Relaxed structures from a DFT study of an O dangling bond (backed by two Hf) near the interface of amorphous HfO2 on monolayer MoS2

They can include metastable forms and reference structures, such as a clean host or a free molecule. Learned potentials proposed many of the starting structures, and made any amorphous part.

A periodic cell (H7Hf46Mo16O96S32, net moment 1 μB), relaxed in r2SCAN+rVV10:
197
Lattice="12.6898 0 0 0 10.9897 0 0 0 19.6023" pbc="T T T"
S 7.703 1.516 1.541
S 9.313 4.245 1.549
S 12.488 4.249 1.548
S 1.386 7.002 1.533
S 7.706 7.018 1.535
S 10.894 6.998 1.513
S 2.979 9.774 1.542
S 9.306 9.784 1.537
S 12.495 9.767 1.507
S 1.379 1.519 1.554
S 4.535 1.525 1.562
S 10.894 1.523 1.561
S 2.958 4.261 1.58
S 6.122 4.26 1.552
S 4.531 7.029 1.574
S 6.131 9.776 1.575
Mo 2.954 0.606 3.119
Mo 6.125 0.61 3.121
Mo 9.293 0.602 3.101
Mo 12.481 0.588 3.097
Mo 1.372 3.343 3.129
Mo 4.548 3.349 3.126
Mo 7.716 3.349 3.097
Mo 10.897 3.353 3.119
Mo 2.961 6.098 3.121
Mo 6.132 6.102 3.103
Mo 9.298 6.095 3.077
Mo 12.483 6.093 3.087
Mo 1.384 8.839 3.075
Mo 7.725 8.849 3.102
Mo 10.903 8.843 3.06
Mo 4.549 8.853 3.121
S 7.727 7.017 4.649
S 10.877 7.013 4.61
S 9.328 9.745 4.64
S 12.494 9.729 4.616
S 1.348 1.498 4.663
S 4.539 1.518 4.685
S 7.711 1.527 4.669
S 10.871 1.501 4.659
S 2.969 4.268 4.691
S 6.144 4.275 4.662
S 9.299 4.277 4.658
S 12.475 4.283 4.671
S 1.371 7.018 4.657
S 4.557 7.017 4.673
S 2.949 9.754 4.664
S 6.144 9.762 4.681
H 11.223 7.424 6.979
H 9.019 3.399 7.147
O 2.488 2.029 7.228
O 11.707 10.57 7.249
O 12.052 2.536 7.335
O 9.031 10.839 7.34
H 6.266 5.383 7.404
O 12.103 7.484 7.372
O 6.683 6.253 7.529
Hf 10.663 1.198 7.564
O 1.562 4.733 7.607
O 3.609 6.582 7.621
O 5.299 3.833 7.767
O 4.272 9.755 7.792
O 8.936 2.788 7.901
O 1.853 9.759 7.928
O 5.151 1.046 8.237
Hf 3.079 0.485 8.295
Hf 1.018 2.821 8.346
Hf 3.564 4.686 8.255
O 10.987 4.943 8.339
Hf 12.617 9.262 8.394
O 7.55 8.906 8.482
Hf 6.565 2.551 8.621
Hf 0.068 5.785 8.557
Hf 3.214 8.189 8.611
Hf 5.967 10.152 8.793
O 1.259 7.486 9.043
O 7.519 0.615 9.133
Hf 7.179 6.984 9.244
O 1.009 1.061 9.275
O 9.091 6.385 9.425
O 10.691 8.792 9.409
Hf 9.093 10.003 9.376
O 10.481 0.665 9.455
O 7.449 4.364 9.541
O 5.269 8.047 9.546
O 2.953 3.16 9.577
Hf 9.584 4.36 9.614
O 0.56 4.22 9.894
O 3.686 5.509 10.144
O 3.149 0.147 10.293
O 0.416 9.669 10.348
O 12.171 6.503 10.441
O 5.943 2.48 10.491
O 11.103 3.148 10.578
O 3.031 8.26 10.736
O 5.797 10.543 10.728
O 8.43 8.492 10.848
Hf 10.193 7.307 10.943
O 8.541 2.602 10.986
O 6.468 6.18 11.082
Hf 1.149 0.482 11.177
Hf 0.852 7.9 11.164
Hf 10.302 1.521 11.317
Hf 4.592 6.944 11.274
O 8.851 10.887 11.282
Hf 7.099 1.026 11.418
Hf 2.926 3.959 11.437
O 10.238 5.295 11.383
Hf 6.822 4.118 11.54
Hf 12.184 4.634 11.631
Hf 4.035 10.164 11.823
O 1.495 5.394 11.954
O 1.772 2.264 12.079
O 11.626 8.226 12.124
O 12.039 0.721 12.201
O 4.87 4.191 12.271
O 5.218 8.573 12.466
O 2.075 10.213 12.471
Hf 8.252 9.257 12.751
O 4.546 0.597 13.015
O 6.855 2.389 13.02
O 8.176 4.64 13.018
O 9.274 7.355 12.989
O 1.503 7.854 13.018
O 3.749 6.512 13.117
O 7.126 10.841 13.167
O 9.791 1.65 13.294
O 12.296 3.541 13.363
O 9.947 9.798 13.511
O 12.188 6.117 13.637
O 2.773 3.99 13.673
Hf 1.782 6.041 13.977
Hf 11.172 0.32 14.14
Hf 1.316 2.559 14.13
Hf 11.056 7.905 14.06
O 6.015 5.92 14.181
Hf 8.532 2.986 14.276
Hf 5.02 7.716 14.317
Hf 5.893 0.855 14.438
Hf 4.634 4.434 14.434
Hf 8.049 6.253 14.384
O 7.179 8.283 14.379
Hf 1.605 9.422 14.368
O 12.252 9.554 14.546
O 1.707 0.508 14.654
O 3.557 9.072 14.827
O 4.785 2.469 15.121
O 9.99 6.134 15.128
Hf 11.563 4.748 15.162
O 12.441 1.724 15.341
O 0.933 4.534 15.313
O 1.368 7.504 15.364
O 7.519 1.755 15.525
O 10.183 3.236 15.451
O 7.806 4.498 15.503
O 3.436 5.8 15.459
O 5.707 10.275 15.662
O 10.177 0.503 15.812
O 9.916 8.684 15.875
O 2.259 2.562 16.097
O 5.244 7.769 16.344
O 11.986 6.535 16.382
O 7.848 6.903 16.467
O 5.284 4.474 16.589
Hf 7.082 8.864 16.578
O 1.643 9.645 16.631
Hf 1.276 0.688 16.706
Hf 3.898 9.482 16.837
Hf 11.221 2.059 17.034
Hf 4.23 2.429 17.088
O 11.827 4.064 17.15
Hf 10.17 7.084 17.102
Hf 0.824 7.705 17.232
O 8.073 10.496 17.164
O 3.341 0.499 17.287
Hf 1.222 3.956 17.282
Hf 7.196 5.043 17.322
O 12.072 0.091 17.402
Hf 3.8 5.961 17.433
Hf 10.257 10.155 17.361
Hf 7.744 1.524 17.497
O 1.621 5.897 17.834
O 3.066 7.886 17.79
O 5.8 1.547 17.909
O 11.61 8.435 17.924
O 0.538 2.185 18.001
O 3.244 3.969 18.039
O 7.831 3.41 18.13
O 5.656 9.378 18.14
O 9.745 1.243 18.191
O 9.164 5.636 18.221
O 8.962 8.481 18.26
O 5.663 6.071 18.506
H 9.537 4.849 18.634
H 5.86 10.222 18.568
H 5.819 6.88 19.01
H 8.831 8.283 19.193

A periodic cell (H7Hf46Mo16O96S32, charge +1), relaxed in r2SCAN+rVV10:
197
Lattice="12.6898 0 0 0 10.9897 0 0 0 19.6023" pbc="T T T"
S 12.484 9.683 1.55
S 1.374 1.442 1.587
S 4.527 1.446 1.601
S 7.692 1.44 1.574
S 10.886 1.442 1.585
S 2.951 4.185 1.617
S 6.109 4.19 1.581
S 9.298 4.174 1.572
S 12.485 4.176 1.579
S 1.38 6.926 1.58
S 4.522 6.949 1.613
S 7.696 6.946 1.568
S 10.885 6.928 1.55
S 2.965 9.694 1.594
S 6.118 9.695 1.613
S 9.295 9.705 1.573
Mo 9.284 0.526 3.128
Mo 12.472 0.512 3.127
Mo 7.703 3.276 3.12
Mo 10.887 3.278 3.134
Mo 6.125 6.026 3.134
Mo 9.287 6.018 3.103
Mo 12.467 6.015 3.122
Mo 1.37 8.759 3.124
Mo 7.715 8.776 3.137
Mo 10.888 8.77 3.101
Mo 2.943 0.532 3.162
Mo 6.116 0.534 3.155
Mo 1.365 3.263 3.164
Mo 4.54 3.274 3.158
Mo 2.954 6.02 3.162
Mo 4.538 8.772 3.162
S 10.863 6.932 4.638
S 12.472 9.661 4.645
S 1.343 1.426 4.693
S 4.534 1.446 4.715
S 10.868 1.433 4.667
S 7.709 1.453 4.692
S 2.96 4.186 4.718
S 6.14 4.199 4.688
S 9.292 4.199 4.674
S 12.459 4.198 4.691
S 1.357 6.932 4.691
S 4.555 6.934 4.706
S 7.721 6.938 4.676
S 2.942 9.676 4.699
S 6.137 9.688 4.711
S 9.309 9.683 4.67
H 11.14 7.432 7.137
O 2.45 2.014 7.161
H 9.059 3.408 7.171
O 11.991 10.676 7.216
O 12.027 2.599 7.273
O 12.082 7.495 7.343
O 9.241 10.783 7.342
H 6.282 5.414 7.443
O 6.694 6.293 7.526
Hf 10.697 1.119 7.556
O 1.57 4.75 7.57
O 3.613 6.615 7.577
O 5.304 3.867 7.739
O 4.286 9.786 7.785
O 8.944 2.812 7.93
O 1.895 9.763 7.945
O 5.132 1.089 8.223
Hf 3.574 4.718 8.241
Hf 3.071 0.507 8.301
Hf 0.988 2.84 8.3
O 10.991 4.974 8.316
O 7.51 8.961 8.435
Hf 12.637 9.273 8.392
Hf 0.088 5.809 8.545
Hf 6.57 2.58 8.636
Hf 3.239 8.208 8.614
Hf 5.954 10.207 8.817
O 1.275 7.499 9.02
O 7.469 0.674 9.196
Hf 7.187 7.052 9.249
Hf 9.098 10.066 9.25
O 1.027 1.108 9.269
O 9.094 6.393 9.379
O 10.694 8.807 9.353
O 10.554 0.661 9.462
O 2.957 3.174 9.526
O 7.443 4.382 9.541
Hf 9.575 4.363 9.601
O 5.261 8.066 9.553
O 0.563 4.237 9.863
O 3.676 5.535 10.119
O 3.143 0.161 10.297
O 0.423 9.688 10.338
O 12.181 6.523 10.418
O 5.926 2.522 10.498
O 11.105 3.166 10.565
O 3.028 8.268 10.745
O 8.412 8.493 10.796
O 5.769 10.565 10.753
Hf 10.189 7.343 10.892
O 8.55 2.636 10.979
O 6.476 6.212 11.073
Hf 1.139 0.502 11.168
Hf 0.859 7.916 11.155
O 8.854 10.904 11.247
Hf 10.297 1.529 11.306
Hf 4.591 6.946 11.282
Hf 7.1 1.045 11.392
Hf 2.915 3.969 11.409
O 10.239 5.327 11.356
Hf 6.819 4.148 11.536
Hf 12.176 4.654 11.612
Hf 4.019 10.174 11.834
O 1.498 5.412 11.932
O 1.77 2.288 12.06
O 11.619 8.246 12.095
O 12.039 0.747 12.206
O 4.856 4.253 12.249
O 5.219 8.586 12.457
O 2.053 10.232 12.469
Hf 8.251 9.286 12.698
O 4.513 0.606 13.039
O 6.847 2.421 13.013
O 8.177 4.672 13.015
O 9.264 7.386 12.961
O 1.491 7.871 13.014
O 3.747 6.541 13.138
O 7.124 10.865 13.146
O 9.786 1.672 13.287
O 12.296 3.567 13.349
O 9.938 9.822 13.496
O 12.188 6.142 13.627
O 2.771 4.008 13.651
Hf 1.778 6.057 13.966
Hf 11.046 7.934 14.023
Hf 11.162 0.34 14.132
Hf 1.313 2.58 14.117
O 6.014 5.946 14.187
Hf 8.531 3.014 14.262
Hf 5.031 7.751 14.311
Hf 5.895 0.883 14.413
Hf 4.628 4.462 14.421
Hf 8.051 6.285 14.371
O 7.184 8.314 14.367
Hf 1.598 9.441 14.362
O 12.245 9.572 14.536
O 1.706 0.528 14.653
O 3.557 9.094 14.819
O 4.796 2.504 15.118
O 9.995 6.175 15.113
Hf 11.563 4.775 15.15
O 12.443 1.747 15.339
O 0.93 4.55 15.301
O 10.184 3.264 15.446
O 1.375 7.518 15.361
O 7.522 1.785 15.518
O 7.819 4.53 15.505
O 3.418 5.789 15.471
O 5.715 10.303 15.651
O 10.174 0.534 15.816
O 9.917 8.721 15.878
O 2.268 2.586 16.09
O 5.249 7.798 16.345
O 11.989 6.543 16.393
O 7.853 6.939 16.468
O 5.29 4.501 16.604
Hf 7.087 8.905 16.551
O 1.644 9.665 16.629
Hf 1.282 0.709 16.699
Hf 3.897 9.502 16.828
Hf 11.227 2.086 17.024
Hf 4.237 2.45 17.081
O 11.833 4.082 17.146
Hf 10.172 7.11 17.087
Hf 0.828 7.718 17.223
O 8.078 10.525 17.187
O 3.346 0.521 17.287
Hf 1.227 3.977 17.269
Hf 7.194 5.077 17.312
O 12.075 0.118 17.408
Hf 3.803 5.973 17.432
Hf 10.263 10.178 17.355
Hf 7.752 1.56 17.481
O 1.626 5.913 17.849
O 3.072 7.906 17.797
O 5.809 1.566 17.917
O 11.622 8.455 17.927
O 0.551 2.21 18.006
O 7.818 3.445 18.147
O 3.25 3.982 18.054
O 5.659 9.429 18.136
O 9.748 1.287 18.203
O 9.177 5.666 18.233
O 8.987 8.505 18.275
O 5.667 6.126 18.526
H 5.858 10.31 18.491
H 9.557 4.845 18.567
H 5.822 7.012 18.881
H 8.872 8.274 19.201

A periodic cell (H7Hf46Mo16O96S32, net moment 1 μB), relaxed in HSE06+D3(BJ):
197
Lattice="12.6898 0 0 0 10.9897 0 0 0 19.6023" pbc="T T T"
S 1.348 6.975 1.549
S 10.858 6.973 1.54
S 12.456 9.741 1.532
S 1.341 1.49 1.569
S 4.503 1.495 1.575
S 7.673 1.488 1.564
S 10.859 1.496 1.585
S 2.922 4.231 1.589
S 6.091 4.232 1.57
S 9.279 4.222 1.571
S 12.45 4.223 1.566
S 4.5 7 1.586
S 7.675 6.992 1.557
S 2.941 9.746 1.556
S 6.098 9.745 1.588
S 9.269 9.755 1.567
Mo 2.92 0.577 3.111
Mo 6.091 0.58 3.115
Mo 9.259 0.576 3.106
Mo 12.448 0.562 3.099
Mo 1.337 3.315 3.121
Mo 4.512 3.321 3.116
Mo 7.682 3.322 3.097
Mo 10.863 3.328 3.119
Mo 2.926 6.069 3.109
Mo 6.097 6.073 3.1
Mo 9.264 6.069 3.083
Mo 12.449 6.067 3.086
Mo 1.348 8.812 3.072
Mo 4.514 8.825 3.112
Mo 7.688 8.82 3.103
Mo 10.868 8.816 3.067
S 1.321 1.473 4.639
S 7.673 1.498 4.646
S 10.841 1.478 4.64
S 6.105 4.245 4.637
S 9.263 4.249 4.639
S 12.446 4.256 4.645
S 1.34 6.99 4.628
S 4.517 6.988 4.643
S 7.689 6.989 4.63
S 10.846 6.987 4.597
S 2.914 9.726 4.636
S 9.29 9.716 4.622
S 12.461 9.704 4.599
S 4.504 1.491 4.654
S 2.933 4.24 4.656
S 6.104 9.733 4.655
H 11.265 7.428 6.921
H 9.025 3.402 7.132
O 2.483 2.031 7.227
O 11.703 10.583 7.249
O 12.058 2.543 7.337
O 9.033 10.846 7.326
H 6.279 5.398 7.431
O 12.122 7.498 7.352
O 6.709 6.26 7.543
Hf 10.676 1.215 7.56
O 1.571 4.749 7.617
O 3.605 6.598 7.643
O 5.303 3.858 7.791
O 4.27 9.777 7.806
O 8.951 2.797 7.884
O 1.852 9.775 7.924
O 5.152 1.062 8.241
Hf 3.071 0.497 8.298
Hf 1.028 2.84 8.341
Hf 3.57 4.707 8.28
O 10.984 4.979 8.336
Hf 12.614 9.275 8.384
O 7.549 8.938 8.496
Hf 6.562 2.566 8.634
Hf 0.069 5.803 8.559
Hf 3.208 8.213 8.609
Hf 5.964 10.181 8.802
O 1.25 7.513 9.044
O 7.516 0.63 9.15
Hf 7.183 7.018 9.247
O 1.029 1.086 9.281
O 10.468 0.683 9.449
O 9.082 6.396 9.441
O 10.692 8.803 9.405
Hf 9.097 10.018 9.388
O 5.272 8.061 9.546
O 2.94 3.187 9.585
O 7.473 4.342 9.553
Hf 9.598 4.379 9.611
O 0.53 4.234 9.875
O 3.701 5.505 10.171
O 3.151 0.153 10.298
O 0.414 9.694 10.338
O 12.19 6.519 10.448
O 5.95 2.492 10.504
O 11.092 3.163 10.586
O 3.035 8.266 10.724
O 5.794 10.552 10.734
Hf 10.206 7.318 10.939
O 8.449 8.508 10.855
O 8.543 2.6 11.012
O 6.465 6.182 11.063
Hf 1.16 0.496 11.177
Hf 0.854 7.934 11.162
Hf 10.303 1.532 11.32
Hf 4.598 6.963 11.267
O 8.859 10.896 11.287
Hf 7.104 1.033 11.421
O 10.255 5.312 11.376
Hf 2.958 3.956 11.462
Hf 6.838 4.122 11.549
Hf 12.196 4.644 11.63
Hf 4.041 10.181 11.831
O 1.508 5.363 11.963
O 1.794 2.266 12.089
O 11.634 8.237 12.119
O 12.046 0.738 12.193
O 4.895 4.183 12.293
O 5.203 8.579 12.469
O 2.076 10.211 12.463
Hf 8.271 9.27 12.758
O 4.561 0.609 13.016
O 6.872 2.39 13.03
O 8.184 4.65 13.03
O 9.285 7.37 12.992
O 1.521 7.849 13.008
O 3.768 6.504 13.113
O 7.132 10.843 13.161
O 9.809 1.66 13.296
O 12.315 3.554 13.361
O 9.962 9.807 13.516
O 12.202 6.128 13.645
O 2.794 3.991 13.681
Hf 1.793 6.042 13.971
Hf 11.192 0.331 14.132
Hf 1.327 2.568 14.131
Hf 11.067 7.921 14.052
O 6.033 5.933 14.188
Hf 8.551 2.996 14.279
Hf 5.025 7.716 14.313
Hf 5.911 0.871 14.431
Hf 4.651 4.447 14.44
Hf 8.067 6.265 14.397
O 7.187 8.29 14.376
Hf 1.615 9.421 14.362
O 12.269 9.566 14.52
O 1.71 0.506 14.651
O 3.567 9.073 14.822
O 4.805 2.478 15.13
O 10.015 6.159 15.132
Hf 11.583 4.76 15.166
O 12.457 1.729 15.335
O 0.95 4.531 15.309
O 10.202 3.251 15.443
O 1.358 7.51 15.353
O 7.538 1.764 15.526
O 7.831 4.516 15.509
O 3.45 5.816 15.455
O 5.717 10.287 15.652
O 10.202 0.51 15.806
O 9.978 8.686 15.876
O 2.271 2.558 16.093
O 5.246 7.787 16.341
O 12.008 6.5 16.426
O 7.859 6.929 16.477
O 5.298 4.493 16.585
Hf 7.065 8.885 16.569
O 1.66 9.645 16.622
Hf 1.294 0.688 16.698
Hf 3.898 9.479 16.832
Hf 11.243 2.056 17.026
Hf 4.244 2.421 17.089
O 11.851 4.045 17.143
Hf 10.204 7.096 17.112
Hf 0.847 7.694 17.231
O 8.091 10.49 17.159
O 3.35 0.501 17.285
Hf 1.237 3.95 17.277
Hf 7.215 5.053 17.325
O 12.09 0.099 17.399
Hf 3.812 5.954 17.432
Hf 10.283 10.161 17.35
Hf 7.762 1.525 17.495
O 1.651 5.886 17.834
O 3.07 7.882 17.784
O 5.817 1.546 17.906
O 11.659 8.434 17.921
O 0.562 2.18 17.994
O 3.26 3.962 18.028
O 7.836 3.411 18.12
O 5.652 9.415 18.13
O 9.759 1.245 18.179
O 9.179 5.642 18.218
O 9.041 8.502 18.282
O 5.669 6.056 18.512
H 5.839 10.276 18.522
H 9.546 4.862 18.64
H 5.823 6.817 19.077
H 8.943 8.35 19.222

A periodic cell (H7Hf46Mo16O96S32, charge -1), relaxed in HSE06+D3(BJ):
197
Lattice="12.6898 0 0 0 10.9897 0 0 0 19.6023" pbc="T T T"
S 1.323 6.886 1.549
S 10.833 6.882 1.534
S 12.43 9.647 1.53
S 1.318 1.396 1.567
S 4.476 1.4 1.575
S 7.647 1.394 1.559
S 10.835 1.401 1.578
S 2.896 4.137 1.588
S 6.063 4.14 1.564
S 9.254 4.131 1.561
S 12.428 4.133 1.56
S 4.471 6.906 1.586
S 7.648 6.899 1.552
S 6.068 9.65 1.587
S 2.913 9.653 1.559
S 9.24 9.662 1.566
Mo 2.893 0.484 3.113
Mo 6.066 0.486 3.113
Mo 9.235 0.481 3.102
Mo 12.424 0.469 3.094
Mo 1.311 3.221 3.118
Mo 4.487 3.228 3.114
Mo 7.657 3.229 3.09
Mo 10.839 3.237 3.108
Mo 2.899 5.976 3.108
Mo 6.072 5.979 3.096
Mo 9.239 5.976 3.076
Mo 12.423 5.975 3.081
Mo 1.319 8.72 3.075
Mo 4.486 8.731 3.114
Mo 7.66 8.726 3.098
Mo 10.838 8.723 3.062
S 1.292 1.38 4.64
S 7.654 1.405 4.643
S 10.822 1.388 4.628
S 6.082 4.151 4.633
S 9.241 4.155 4.629
S 12.418 4.165 4.639
S 1.312 6.896 4.628
S 4.492 6.892 4.642
S 7.665 6.894 4.626
S 10.82 6.894 4.595
S 2.886 9.633 4.64
S 9.258 9.623 4.621
S 12.425 9.613 4.597
S 4.48 1.398 4.654
S 2.906 4.146 4.654
S 6.08 9.64 4.654
H 11.271 7.438 6.96
H 9.014 3.413 7.149
O 2.459 2.021 7.197
O 12.016 10.678 7.241
O 12.042 2.594 7.293
O 12.153 7.509 7.335
O 9.259 10.788 7.375
Hf 10.724 1.109 7.528
H 6.285 5.45 7.471
O 1.585 4.761 7.602
O 6.704 6.318 7.574
O 3.613 6.625 7.634
O 5.312 3.898 7.785
O 4.294 9.808 7.817
O 8.916 2.857 7.933
O 1.908 9.774 7.975
O 5.144 1.112 8.244
Hf 3.073 0.527 8.312
Hf 0.995 2.85 8.289
Hf 3.577 4.733 8.278
O 11.005 5.014 8.339
Hf 12.649 9.279 8.399
O 7.508 8.993 8.474
Hf 0.093 5.821 8.556
Hf 3.244 8.232 8.632
Hf 6.579 2.61 8.65
Hf 5.96 10.245 8.833
O 1.283 7.517 9.057
O 7.471 0.698 9.223
Hf 9.12 10.104 9.231
O 1.06 1.134 9.294
Hf 7.195 7.09 9.274
O 9.084 6.413 9.408
O 10.707 8.821 9.368
O 10.563 0.7 9.46
O 2.972 3.21 9.575
O 7.463 4.381 9.576
Hf 9.598 4.395 9.588
O 5.264 8.084 9.581
O 0.555 4.247 9.875
O 3.685 5.549 10.166
O 3.156 0.178 10.32
O 12.202 6.539 10.436
O 0.435 9.71 10.355
O 5.948 2.537 10.52
O 11.094 3.195 10.588
O 3.039 8.291 10.759
O 8.426 8.5 10.828
O 5.776 10.579 10.77
Hf 10.201 7.363 10.888
O 8.556 2.637 11.015
O 6.472 6.219 11.084
Hf 1.161 0.52 11.177
Hf 0.869 7.941 11.167
Hf 10.304 1.546 11.301
Hf 4.601 6.972 11.288
O 8.867 10.918 11.257
Hf 7.117 1.057 11.398
Hf 2.939 3.985 11.438
O 10.257 5.355 11.358
Hf 6.839 4.154 11.551
Hf 12.188 4.671 11.608
Hf 4.03 10.194 11.847
O 1.504 5.411 11.96
O 1.792 2.297 12.092
O 11.634 8.252 12.103
O 12.052 0.774 12.203
O 4.88 4.239 12.284
O 5.21 8.599 12.479
O 2.067 10.244 12.483
Hf 8.276 9.304 12.706
O 6.87 2.425 13.034
O 8.193 4.685 13.033
O 9.28 7.408 12.985
O 1.519 7.879 13.023
O 4.531 0.617 13.056
O 3.769 6.536 13.146
O 7.137 10.873 13.15
O 9.811 1.689 13.293
O 12.319 3.6 13.361
O 9.962 9.84 13.495
O 2.784 4.026 13.676
O 12.21 6.171 13.669
Hf 1.786 6.07 13.975
Hf 11.058 7.955 14.024
Hf 11.187 0.358 14.119
Hf 1.324 2.6 14.125
O 6.036 5.964 14.198
Hf 8.555 3.025 14.266
Hf 5.039 7.754 14.319
Hf 5.918 0.903 14.414
Hf 4.642 4.485 14.429
Hf 8.073 6.301 14.388
O 7.194 8.324 14.373
Hf 1.611 9.45 14.37
O 12.266 9.593 14.515
O 1.712 0.534 14.662
O 3.565 9.094 14.832
O 4.812 2.518 15.123
O 10.022 6.2 15.13
Hf 11.585 4.793 15.169
O 12.459 1.76 15.333
O 0.95 4.559 15.316
O 10.206 3.284 15.442
O 1.356 7.535 15.368
O 7.545 1.8 15.525
O 7.844 4.55 15.508
O 3.437 5.824 15.475
O 5.725 10.315 15.643
O 10.205 0.541 15.803
O 9.978 8.723 15.872
O 2.278 2.59 16.092
O 5.256 7.82 16.35
O 12.011 6.507 16.465
O 7.866 6.963 16.475
O 5.304 4.521 16.591
Hf 7.075 8.922 16.553
O 1.661 9.674 16.635
Hf 1.3 0.719 16.699
Hf 3.903 9.508 16.833
Hf 11.247 2.085 17.019
Hf 4.252 2.454 17.078
O 11.856 4.064 17.149
Hf 10.205 7.129 17.107
Hf 0.849 7.718 17.24
O 8.096 10.526 17.162
O 3.358 0.531 17.282
Hf 1.242 3.978 17.279
Hf 7.221 5.084 17.316
Hf 10.287 10.191 17.34
O 12.092 0.132 17.401
Hf 3.817 5.978 17.44
Hf 7.767 1.56 17.489
O 3.077 7.91 17.791
O 5.821 1.573 17.902
O 1.659 5.911 17.852
O 11.659 8.473 17.917
O 0.575 2.208 17.998
O 3.268 3.986 18.035
O 7.832 3.444 18.125
O 5.66 9.466 18.123
O 9.761 1.285 18.175
O 9.188 5.669 18.214
O 9.043 8.532 18.275
O 5.681 6.089 18.515
H 5.844 10.341 18.486
H 9.559 4.883 18.622
H 5.842 6.866 19.055
H 8.951 8.41 19.22
